Relaxed structures: Pt(001) on Li2O(111) (antifluorite structure)

The metal film is strained to fit the substrate, and the learned potential PET-MAD placed it. DFT then relaxed the substrate's upper half and the film's two nearest planes, with the rest of the film rigid.

The substrate's slab alone (56 Li and 28 O atoms), relaxed in r2SCAN+rVV10:
84
Lattice="4.8386 2.7936 0 -8.0644 8.3807 0 0 0 28.2675" pbc="T T F"
Li -0.005 1.859 5.5
Li 3.221 1.859 5.5
Li -1.618 4.652 5.5
Li 1.608 4.652 5.5
Li -6.456 7.446 5.5
Li -3.231 7.446 5.5
Li -0.005 7.446 5.5
O -3.229 3.721 6.133
O -0.003 3.721 6.133
O 3.222 3.721 6.133
O -4.842 6.515 6.133
O -1.616 6.515 6.133
O -6.455 9.309 6.133
O -3.229 9.309 6.133
Li -1.617 2.791 6.797
Li 1.608 2.791 6.797
Li 4.834 2.791 6.797
Li -3.23 5.585 6.797
Li -0.005 5.585 6.797
Li -4.843 8.379 6.797
Li -1.618 8.378 6.797
Li -3.226 3.723 8.118
Li 0 3.723 8.118
Li 3.226 3.723 8.118
Li -4.839 6.516 8.118
Li -1.613 6.516 8.118
Li -6.452 9.31 8.118
Li -3.226 9.31 8.118
O 0.002 0 8.782
O -1.611 2.794 8.782
O 1.615 2.794 8.782
O -3.224 5.588 8.782
O 0.002 5.588 8.782
O -4.837 8.381 8.782
O -1.611 8.381 8.782
Li 0 1.862 9.442
Li 3.226 1.862 9.442
Li -1.613 4.656 9.442
Li 1.613 4.656 9.442
Li -6.451 7.45 9.442
Li -3.226 7.45 9.442
Li 0 7.45 9.442
Li 0 0 10.759
Li -1.613 2.794 10.759
Li 1.613 2.794 10.759
Li -3.226 5.587 10.759
Li 0 5.587 10.759
Li -4.839 8.381 10.759
Li -1.613 8.381 10.759
O 0.002 1.862 11.419
O 3.228 1.862 11.419
O -1.611 4.656 11.419
O 1.615 4.656 11.419
O -6.449 7.45 11.419
O -3.223 7.45 11.419
O 0.002 7.45 11.419
Li 1.614 0.933 12.083
Li -3.225 3.727 12.083
Li 0.001 3.727 12.083
Li 3.227 3.727 12.083
Li -4.838 6.521 12.083
Li -1.612 6.521 12.083
Li -3.225 9.314 12.083
Li -0.002 1.864 13.407
Li 3.224 1.864 13.407
Li -1.615 4.658 13.407
Li 1.611 4.658 13.407
Li -6.454 7.452 13.407
Li -3.228 7.452 13.407
Li -0.002 7.452 13.407
O 1.613 0.936 14.068
O -3.226 3.729 14.068
O 0 3.729 14.068
O 3.226 3.729 14.068
O -4.839 6.523 14.068
O -1.613 6.523 14.068
O -3.226 9.316 14.068
Li 0 0.003 14.705
Li -1.613 2.797 14.705
Li 1.613 2.797 14.705
Li -3.226 5.59 14.705
Li 0 5.59 14.705
Li -4.839 8.384 14.705
Li -1.613 8.384 14.705

The strained film alone (32 Pt atoms), relaxed in r2SCAN+rVV10:
32
Lattice="4.8386 2.7936 0 -8.0644 8.3807 0 0 0 28.2675" pbc="T T F"
Pt -0.459 1.8 17.094
Pt 1.961 3.197 17.094
Pt -1.87 4.244 17.094
Pt 0.549 5.641 17.094
Pt -3.281 6.689 17.094
Pt -7.112 7.736 17.094
Pt -0.862 8.085 17.094
Pt -4.692 9.133 17.094
Pt 1.457 1.277 18.968
Pt 3.876 2.674 18.968
Pt 0.046 3.722 18.968
Pt -3.785 4.769 18.968
Pt 2.465 5.119 18.968
Pt -1.365 6.166 18.968
Pt -5.196 7.214 18.968
Pt -2.777 8.611 18.968
Pt -0.457 1.804 20.867
Pt 1.963 3.201 20.867
Pt -1.868 4.248 20.867
Pt 0.551 5.645 20.867
Pt -3.279 6.693 20.867
Pt -7.11 7.74 20.867
Pt -0.86 8.089 20.867
Pt -4.691 9.137 20.867
Pt 1.458 1.28 22.83
Pt 3.878 2.677 22.83
Pt 0.047 3.724 22.83
Pt -3.783 4.772 22.83
Pt 2.467 5.121 22.83
Pt -1.364 6.169 22.83
Pt -5.195 7.216 22.83
Pt -2.775 8.613 22.83
